Relaxed structures from a DFT study of a 3-layer stack of α-In2Se3 (fourfold side down) in AbBcA BaAcB AbBcA stacking; sites lettered from the bottom, anions in capitals

They can include metastable forms, forms that only their symmetry keeps from distorting, and reference structures, such as a clean host or a free molecule. Many lattices were held, and may come from another functional.

A free-standing sheet (6 In and 9 Se atoms), relaxed in r2SCAN+rVV10:
15
Lattice="3.4881 -2.0138 0 3.4881 2.0138 0 0 0 41" pbc="T T F"
Se 0 0 7.281
In 2.325 0 8.518
Se 2.325 0 11.035
In 4.651 0 12.709
Se 0 0 14.031
Se 2.325 0 17.131
In 0 0 18.364
Se 0 0 20.881
In 4.651 0 22.552
Se 2.325 0 23.875
Se 0 0 26.975
In 2.325 0 28.208
Se 2.325 0 30.726
In 4.651 0 32.405
Se 0 0 33.728

A free-standing sheet (6 In and 9 Se atoms), relaxed in rev-vdW-DF2:
15
Lattice="3.5131 -2.0283 0 3.5131 2.0283 0 0 0 41" pbc="T T F"
Se 0 0 7.284
In 2.342 0 8.543
Se 2.342 0 11.091
In 4.684 0 12.761
Se 0 0 14.108
Se 2.342 0 17.091
In 0 0 18.349
Se 0 0 20.899
In 4.684 0 22.565
Se 2.342 0 23.914
Se 0 0 26.897
In 2.342 0 28.155
Se 2.342 0 30.704
In 4.684 0 32.38
Se 0 0 33.727

A free-standing sheet (6 In and 9 Se atoms), relaxed in optB86b-vdW:
15
Lattice="3.505 -2.0236 0 3.505 2.0236 0 0 0 41" pbc="T T F"
Se 0 0 7.278
In 2.337 0 8.54
Se 2.337 0 11.085
In 4.673 0 12.756
Se 0 0 14.105
Se 2.337 0 17.09
In 0 0 18.351
Se 0 0 20.898
In 4.673 0 22.565
Se 2.337 0 23.916
Se 0 0 26.9
In 2.337 0 28.161
Se 2.337 0 30.708
In 4.673 0 32.384
Se 0 0 33.733

A free-standing sheet (6 In and 9 Se atoms), relaxed in LDA:
15
Lattice="3.4482 -1.9908 0 3.4482 1.9908 0 0 0 41" pbc="T T F"
Se 0 0 7.59
In 2.299 0 8.827
Se 2.299 0 11.335
In 4.598 0 12.967
Se 0 0 14.298
Se 2.299 0 17.148
In 0 0 18.387
Se 0 0 20.898
In 4.598 0 22.525
Se 2.299 0 23.858
Se 0 0 26.709
In 2.299 0 27.948
Se 2.299 0 30.458
In 4.598 0 32.097
Se 0 0 33.423
